Relaxed surfaces of TiPtNi2 (P4/mmm)

Miller indices refer to the conventional cell with roughly a = 3.8 Å, c = 3.5 Å. A slab's termination, or an adsorbate's site, needn't be the most stable one. Unless it was free, the lattice is the bulk crystal's, which may come from another functional.

A (212) slab (36 Ni, 18 Pt and 18 Ti atoms), relaxed in r2SCAN:
72
Lattice="5.2315 0 0 -0.0233 15.7255 0 0 0 25.8004" pbc="T T F"
Ti 2.508 14.731 7.532
Ni 0.079 14.751 7.523
Pt 3.935 12.633 7.964
Ni 1.308 12.679 8.027
Pt 1.295 4.794 8.065
Ni 3.927 4.771 8.112
Ni 0.053 2.619 8.706
Ti 2.569 2.684 8.669
Ni 2.658 10.459 8.669
Ti 5.184 10.457 8.67
Ni 1.328 0.487 9.133
Pt 3.928 0.497 9.069
Pt 1.316 8.309 9.169
Ni 3.922 8.354 9.237
Ti -0.004 13.949 9.728
Ti 2.606 6.139 9.772
Ni 2.618 14.007 9.811
Ni -0.005 6.148 9.856
Ni 1.32 3.957 10.485
Pt 3.933 3.959 10.484
Pt 1.307 11.797 10.457
Ni 3.927 11.796 10.459
Ti 0.012 1.748 11.021
Ni 2.631 1.752 11.017
Ti 2.628 9.584 10.962
Ni 0.007 9.61 11.061
Pt 1.306 15.294 11.643
Ni 3.928 15.303 11.628
Ni 1.325 7.419 11.684
Pt 3.939 7.426 11.69
Ti 0.028 5.284 12.307
Ni 2.637 5.263 12.314
Ni 0.009 13.12 12.283
Ti 2.622 13.115 12.303
Pt 1.337 3.069 12.9
Ni 3.953 3.069 12.9
Ni 1.325 10.932 12.9
Pt 3.941 10.932 12.9
Ni 0.037 0.875 13.487
Ti 2.646 0.854 13.493
Ti 0.029 8.748 13.497
Ni 2.641 8.743 13.518
Ni 1.326 14.445 14.116
Pt 3.944 14.438 14.111
Pt 1.344 6.569 14.158
Ni 3.954 6.561 14.172
Ni 2.644 12.254 14.74
Ni 0.043 4.386 14.783
Ti 2.662 4.39 14.78
Ti 0.023 12.28 14.839
Ni 1.354 2.181 15.315
Pt 3.973 2.179 15.317
Pt 1.344 10.066 15.343
Ni 3.955 10.067 15.341
Ni 2.656 15.715 15.945
Ti 0.068 -0.001 16.029
Ni 0.033 7.856 15.989
Ti 2.655 7.914 16.073
Ni 3.96 13.51 16.563
Pt 1.334 13.554 16.632
Pt 3.977 5.641 16.732
Ni 1.346 5.651 16.668
Ti 0.105 3.454 17.131
Ni 2.621 3.519 17.094
Ni -0.007 11.404 17.131
Ti 2.698 11.406 17.13
Pt 1.379 1.344 17.735
Ni 3.979 1.367 17.688
Ni 1.342 9.185 17.774
Pt 3.948 9.23 17.836
Ti 0.143 7.132 18.268
Ni 2.572 7.112 18.277

A (001) slab (8 Ni, 4 Pt and 4 Ti atoms), relaxed in r2SCAN with the first 8 atoms held:
16
Lattice="3.7075 0 0 0 3.7075 0 0 0 27.6185" pbc="T T F"
Ti 0 0 11.041
Pt 1.854 1.854 11.041
Ni 1.854 0 12.887
Ni 0 1.854 12.887
Ti 0 0 14.732
Pt 1.854 1.854 14.732
Ni 1.854 0 16.578
Ni 0 1.854 16.578
Ti 0 0 7.276
Pt 1.854 1.854 7.431
Ni 1.854 0 9.199
Ni 0 1.854 9.199
Pt 1.854 1.854 18.429
Ti 0 0 18.505
Ni 1.854 0 20.172
Ni 0 1.854 20.172
